Relaxed crystal structures

RbLiZnS2 (I-4m2), relaxed in r2SCAN+rVV10:
{"group": "I-4m2", "cell": {"a": 3.961, "c": 13.457}, "sites": [["Rb", "2a", 0, 0, 0], ["Zn", "2c", 0, 0.5, 0.25], ["Li", "2d", 0, 0.5, 0.75], ["S", "4e", 0, 0, 0.3485]]}

NaZnAuS2 (Pccm), relaxed in r2SCAN+rVV10:
{"group": "Pccm", "cell": {"a": 6.128, "b": 5.349, "c": 6.475}, "sites": [["Na", "2h", 0.5, 0.5, 0.25], ["Zn", "2e", 0, 0, 0.25], ["Au", "2d", 0.5, 0, 0], ["S", "4q", 0.1886, 0.2457, 0]]}

LiZnAuS2 (Pccm), relaxed in r2SCAN+rVV10:
{"group": "Pccm", "cell": {"a": 6.112, "b": 5.707, "c": 6.122}, "sites": [["Li", "2g", 0, 0.5, 0.25], ["Zn", "2e", 0, 0, 0.25], ["Au", "2d", 0.5, 0, 0], ["S", "4q", 0.1943, 0.2402, 0]]}

KZnAuS2 (Cmme), relaxed in r2SCAN+rVV10:
{"group": "Cmme", "cell": {"a": 5.943, "b": 12.763, "c": 6.205}, "sites": [["K", "4g", 0, 0.25, 0.2518], ["Zn", "4a", 0.25, 0, 0], ["Au", "4d", 0, 0, 0.5], ["S", "8m", 0, 0.1079, 0.802]]}

CsZnAuS2 (Cmme), relaxed in r2SCAN+rVV10:
{"group": "Cmme", "cell": {"a": 6.082, "b": 13.275, "c": 6.344}, "sites": [["Cs", "4g", 0, 0.25, 0.267], ["Zn", "4a", 0.25, 0, 0], ["Au", "4d", 0, 0, 0.5], ["S", "8m", 0, 0.0992, 0.8027]]}

CsCuZnS2 (Cmme), relaxed in r2SCAN:
{"group": "Cmme", "cell": {"a": 6.046, "b": 13.759, "c": 5.967}, "sites": [["Cs", "4g", 0, 0.25, 0.2625], ["Zn", "4a", 0.25, 0, 0], ["Cu", "4d", 0, 0, 0.5], ["S", "8m", 0, 0.0955, 0.7852]]}

KAgZnS2 (Cmme), relaxed in r2SCAN+rVV10:
{"group": "Cmme", "cell": {"a": 5.749, "b": 13.103, "c": 6.252}, "sites": [["K", "4g", 0, 0.25, 0.237], ["Zn", "4a", 0.25, 0, 0], ["Ag", "4d", 0, 0, 0.5], ["S", "8m", 0, 0.1089, 0.8026]]}
